Relaxed structures: Fm-3m Au(110) on Pnma Sr2Si(010)

13 cells of Au(110) on 2 of Sr2Si(010), with [1-1-6] along [10-1]; the film is strained by +3.0% and −3.4% in the plane and +0.6% along its normal. The learned potential PET-MAD placed the film on the substrate, for up to three pairs of terminations. DFT then relaxed up to 6 Å on each side of the interface, with the rest of the substrate held and the rest of the film rigid, and the same atoms of each slab alone.

The interface (Au104Si36Sr72), relaxed in r2SCAN+rVV10:
212
Lattice="8.0908 9.5599 0 -8.0908 9.5599 0 0 0 48" pbc="T T F"
Sr -0.989 3.64 7.388
Sr -5.04 10.691 7.383
Sr 3.051 10.691 7.383
Sr -0.989 13.2 7.388
Si 2.04 3.92 7.991
Si -2.006 10.408 7.986
Si 6.085 10.408 7.986
Si 2.04 13.479 7.991
Sr -4.296 6.456 8.104
Sr 3.794 6.456 8.104
Sr -0.25 7.873 8.111
Sr -0.25 17.433 8.111
Si -1.986 5.738 10.229
Si -6.034 8.595 10.238
Si 2.057 8.595 10.238
Si -1.986 15.298 10.229
Sr 0.202 1.669 10.3
Sr 0.202 11.228 10.3
Sr -3.842 12.664 10.302
Sr 4.249 12.664 10.302
Sr 1.167 5.484 10.432
Sr -2.882 8.851 10.43
Sr 5.208 8.851 10.43
Sr 1.167 15.044 10.432
Si 1.994 3.799 12.939
Sr -1.23 4.036 12.939
Sr -4.2 6.456 12.939
Sr 3.891 6.456 12.939
Sr -0.155 7.883 12.939
Sr -5.275 10.304 12.939
Sr 2.816 10.304 12.939
Si -2.051 10.541 12.939
Si 6.04 10.541 12.939
Si 1.994 13.358 12.939
Sr -1.23 13.595 12.939
Sr -0.155 17.443 12.939
Sr 0.155 1.676 15.499
Sr 1.229 5.524 15.499
Si -1.994 5.761 15.499
Si -6.04 8.579 15.499
Si 2.051 8.579 15.499
Sr -2.816 8.816 15.499
Sr 5.275 8.816 15.499
Sr 0.155 11.236 15.499
Sr -3.891 12.663 15.499
Sr 4.2 12.663 15.499
Sr 1.23 15.084 15.499
Si -1.994 15.321 15.499
Si 1.994 3.799 18.059
Sr -1.23 4.036 18.059
Sr -4.2 6.456 18.059
Sr 3.891 6.456 18.059
Sr -0.155 7.883 18.059
Sr -5.275 10.304 18.059
Sr 2.816 10.304 18.059
Si -2.051 10.541 18.059
Si 6.04 10.541 18.059
Si 1.994 13.358 18.059
Sr -1.23 13.595 18.059
Sr -0.155 17.443 18.059
Sr 0.155 1.676 20.619
Sr 1.229 5.524 20.619
Si -1.994 5.761 20.619
Si -6.04 8.579 20.619
Si 2.051 8.579 20.619
Sr -2.816 8.816 20.619
Sr 5.275 8.816 20.619
Sr 0.155 11.236 20.619
Sr -3.891 12.663 20.619
Sr 4.2 12.663 20.619
Sr 1.23 15.084 20.619
Si -1.994 15.321 20.619
Si 1.994 3.799 23.18
Sr -1.23 4.036 23.18
Sr -4.2 6.456 23.18
Sr 3.891 6.456 23.18
Sr -0.155 7.883 23.18
Sr -5.275 10.304 23.18
Sr 2.816 10.304 23.18
Si -2.051 10.541 23.18
Si 6.04 10.541 23.18
Si 1.994 13.358 23.18
Sr -1.23 13.595 23.18
Sr -0.155 17.443 23.18
Sr 1.13 15.146 25.568
Sr 0.209 1.706 25.658
Sr 1.193 5.723 25.682
Si -2.027 5.762 25.728
Sr -2.833 8.86 25.669
Sr -3.924 12.697 25.67
Sr 4.108 12.712 25.7
Si -1.962 15.191 25.718
Si -6.03 8.587 25.756
Si 2.057 8.748 25.903
Sr 5.28 8.602 26.042
Sr 0.159 11.321 25.977
Si 1.866 3.796 27.844
Sr -4.271 6.583 27.969
Si 1.872 13.58 28.129
Si -2.256 10.555 28.235
Sr -0.426 7.906 28.442
Si 6.733 10.388 28.443
Sr -1.28 4 28.489
Sr -5.459 10.421 28.501
Sr -1.641 13.613 28.539
Sr 0.208 16.875 28.52
Sr 2.977 10.503 28.711
Sr 3.258 6.411 29.012
Au 5.575 8.463 29.288
Au -0.199 10.802 29.539
Au 3.806 13.395 29.634
Au 1.927 3.67 30.211
Au -3.162 11.507 30.317
Au 0.932 14.127 30.314
Au 0.204 0.298 30.377
Au 5.673 11.339 30.431
Au -2.725 6.724 30.523
Au -5.375 8.111 30.548
Au -0.14 5.62 30.67
Au 1.582 8.724 30.673
Au -1.95 15.746 30.665
Au -3.827 14.044 31.62
Au 1.294 11.512 31.71
Au -2.51 4.211 31.814
Au -5.607 10.788 31.783
Au -1.201 12.986 31.775
Au -0.074 2.758 31.898
Au -3.148 9.229 31.888
Au 3.695 10.01 31.918
Au 3.091 15.185 31.863
Au 0.498 16.628 31.859
Au 2.133 6.304 31.966
Au -0.685 7.977 31.999
Au 6.179 8.675 32.017
Au 3.396 12.62 33.24
Au 2.169 3.731 33.301
Au -7.754 9.704 33.325
Au -0.904 10.452 33.272
Au 5.867 11.195 33.347
Au -3.397 11.787 33.277
Au 0.929 14.052 33.266
Au -0.305 5.241 33.447
Au -2.835 6.711 33.431
Au 4.116 7.438 33.401
Au -5.335 8.192 33.419
Au -1.572 15.474 33.419
Au 1.568 8.905 33.469
Au 0.003 2.647 34.813
Au -2.52 4.133 34.792
Au 1.906 6.312 34.827
Au -0.624 7.817 34.836
Au 6.25 8.576 34.832
Au -3.089 9.307 34.793
Au 3.738 10.06 34.825
Au -5.584 10.776 34.793
Au 1.255 11.519 34.752
Au -1.232 12.931 34.781
Au -3.734 14.369 34.76
Au 3.079 15.137 34.786
Au 0.614 16.634 34.808
Au 2.184 3.768 36.267
Au -0.305 5.239 36.267
Au -2.794 6.709 36.267
Au 4.051 7.445 36.267
Au -5.284 8.18 36.267
Au 1.562 8.916 36.267
Au -7.774 9.651 36.267
Au -0.927 10.386 36.267
Au 5.919 11.122 36.267
Au -3.417 11.857 36.267
Au 3.429 12.592 36.267
Au 0.94 14.063 36.267
Au -1.55 15.534 36.267
Au 0.005 2.662 37.695
Au -2.485 4.133 37.695
Au 1.872 6.339 37.695
Au -0.618 7.81 37.695
Au 6.228 8.545 37.695
Au -3.107 9.281 37.695
Au 3.739 10.016 37.695
Au -5.596 10.752 37.695
Au 1.25 11.487 37.695
Au -1.24 12.958 37.695
Au -3.729 14.428 37.695
Au 3.117 15.164 37.695
Au 0.627 16.634 37.695
Au 2.185 3.762 39.273
Au -0.304 5.233 39.273
Au -2.794 6.703 39.273
Au 4.052 7.439 39.273
Au -5.283 8.174 39.273
Au 1.563 8.909 39.273
Au -7.773 9.645 39.273
Au -0.927 10.38 39.273
Au 5.919 11.116 39.273
Au -3.416 11.851 39.273
Au 3.43 12.586 39.273
Au 0.94 14.057 39.273
Au -1.549 15.528 39.273
Au 0.011 2.657 40.559
Au -2.478 4.128 40.559
Au 1.879 6.334 40.559
Au -0.611 7.805 40.559
Au 6.235 8.54 40.559
Au -3.101 9.276 40.559
Au 3.746 10.011 40.559
Au -5.59 10.746 40.559
Au 1.256 11.482 40.559
Au -1.233 12.953 40.559
Au -3.723 14.423 40.559
Au 3.123 15.159 40.559
Au 0.634 16.63 40.559

The strained slab of Fm-3m Au(110) alone (Au104), relaxed in r2SCAN+rVV10:
104
Lattice="8.0908 9.5599 0 -8.0908 9.5599 0 0 0 24" pbc="T T F"
Au 2.189 3.754 7.006
Au -0.302 5.223 7.007
Au -2.791 6.691 7.007
Au 4.055 7.423 7.006
Au -5.282 8.16 7.006
Au 1.565 8.895 7.006
Au -7.771 9.631 7.005
Au -0.924 10.368 7.005
Au 5.922 11.102 7.004
Au -3.414 11.841 7.005
Au 3.434 12.573 7.006
Au 0.943 14.045 7.007
Au -1.548 15.514 7.007
Au 0.009 2.648 8.28
Au -2.48 4.118 8.285
Au 1.875 6.326 8.287
Au -0.615 7.797 8.287
Au 6.231 8.531 8.284
Au -3.105 9.268 8.283
Au 3.742 10 8.283
Au -5.594 10.738 8.282
Au 1.253 11.472 8.284
Au -1.236 12.942 8.284
Au -3.725 14.413 8.291
Au 3.12 15.149 8.285
Au 0.63 16.62 8.285
Au 2.181 3.754 9.856
Au -0.307 5.227 9.856
Au -2.797 6.698 9.856
Au 4.05 7.435 9.856
Au -5.286 8.169 9.855
Au 1.56 8.905 9.856
Au -7.776 9.641 9.854
Au -0.929 10.375 9.855
Au 5.916 11.112 9.854
Au -3.419 11.844 9.855
Au 3.426 12.583 9.856
Au 0.937 14.052 9.856
Au -1.551 15.524 9.857
Au 0.002 2.654 11.264
Au -2.487 4.126 11.265
Au 1.871 6.331 11.265
Au -0.619 7.803 11.265
Au 6.226 8.54 11.264
Au -3.109 9.273 11.264
Au 3.737 10.01 11.264
Au -5.598 10.743 11.264
Au 1.248 11.48 11.264
Au -1.242 12.95 11.264
Au -3.731 14.421 11.265
Au 3.114 15.158 11.265
Au 0.625 16.629 11.265
Au 2.181 3.758 12.748
Au -0.309 5.229 12.748
Au -2.798 6.7 12.748
Au 4.048 7.435 12.748
Au -5.288 8.171 12.748
Au 1.558 8.906 12.748
Au -7.777 9.641 12.748
Au -0.931 10.377 12.748
Au 5.915 11.112 12.748
Au -3.421 11.847 12.748
Au 3.425 12.583 12.748
Au 0.936 14.054 12.748
Au -1.554 15.524 12.748
Au 0.001 2.653 14.176
Au -2.488 4.123 14.176
Au 1.868 6.33 14.176
Au -0.621 7.8 14.176
Au 6.225 8.536 14.176
Au -3.111 9.271 14.176
Au 3.735 10.006 14.176
Au -5.6 10.742 14.176
Au 1.246 11.477 14.176
Au -1.244 12.948 14.176
Au -3.733 14.419 14.176
Au 3.113 15.154 14.176
Au 0.623 16.625 14.176
Au 2.182 3.752 15.753
Au -0.308 5.223 15.753
Au -2.798 6.694 15.753
Au 4.049 7.429 15.753
Au -5.287 8.165 15.753
Au 1.559 8.9 15.753
Au -7.776 9.635 15.753
Au -0.93 10.371 15.753
Au 5.916 11.106 15.753
Au -3.42 11.841 15.753
Au 3.426 12.577 15.753
Au 0.937 14.047 15.753
Au -1.553 15.518 15.753
Au 0.008 2.648 17.039
Au -2.482 4.118 17.039
Au 1.875 6.324 17.039
Au -0.615 7.795 17.039
Au 6.231 8.531 17.039
Au -3.104 9.266 17.039
Au 3.742 10.001 17.039
Au -5.594 10.737 17.039
Au 1.252 11.472 17.039
Au -1.237 12.943 17.039
Au -3.727 14.414 17.039
Au 3.119 15.149 17.039
Au 0.63 16.62 17.039
